Trigonal Ba2SrSb2 from first principles

The starting structure is a guess, made by putting other elements into another crystal's structure, and relaxing or resizing it with learned potentials.

Structure relaxed by PBEsol in the program Quantum ESPRESSO. Also run on that structure: the hybrid HSE06 (VASP).

Computing times, on virtual CPUs of a shared Intel Xeon server
Method | k-points | One run
PBEsol (Quantum ESPRESSO) | 7×7×5 | 3 min on 4 CPUs
r2SCAN (VASP) | 7×7×5 | not given
HSE06 (VASP) | 6×6×6 | not given
HSE12s (VASP) | 4×4×3 | not given
One run is the wall time to compute the 5-atom cell from scratch, at fixed geometry with those k-points, plus any analysis of its bands, orbitals and charges, which differs between methods. HSE06 (VASP) takes its exact exchange from every second k-point along each axis.

Spin-orbit coupling is left out of the gap, though the crystal holds Sb. A mobility here is the drift mobility that phonons alone allow, with no impurities, defects or alloy disorder; a Hall mobility can be 0.6 to 2 times that. It is from the Boltzmann equation at its own method's geometry, with bands fitted to a separate HSE06 run and spin–orbit coupling added. The phonons and couplings are PBEsol's, as the program for them takes no meta-GGA. The phonons are adjusted to match the speeds of sound and zone-centre vibrations of that method, and PBEsol's permittivity is lowered by a rule tuned to measured ones. In tests with r2SCAN the mobility was 0.7 to 1.2 times the highest measured one for the purest crystals (Si, Ge, GaAs and InP). Across 33 crystals this ratio was typically 1.3, as it was with PBEsol, and between 0.8 and 5 in four cases out of five. A change of under about 10% can be numerical.

Band gap (eV): PBEsol gives 0.18, HSE06 gives 0.65
Formation energy (eV/atom): PBEsol gives −1.006
Volume per atom (Å³): PBEsol gives 41.12
Electron mobility at 300 K (mean over directions), in cm²/(V s): PBEsol gives 92.5

The machine-learned potential PET-MAD-S 1.6 disagrees on the formation energy, giving −1.274 eV/atom.

At 0 K, PBEsol finds no imaginary vibration at the zone centre.

The crystal is trigonal (P-3m1). Its primitive cell in JSON:
{"lattice_angstrom": [[5.7296, 0.0, 0.0], [-2.8648, 4.962, 0.0], [0.0, 0.0, 7.2325]], "species": ["Sr", "Sb", "Sb", "Ba", "Ba"], "fractional": [[0.0, 0.0, 0.0], [0.3333, 0.6667, 0.7983], [0.6667, 0.3333, 0.2017], [0.3333, 0.6667, 0.3028], [0.6667, 0.3333, 0.6972]]}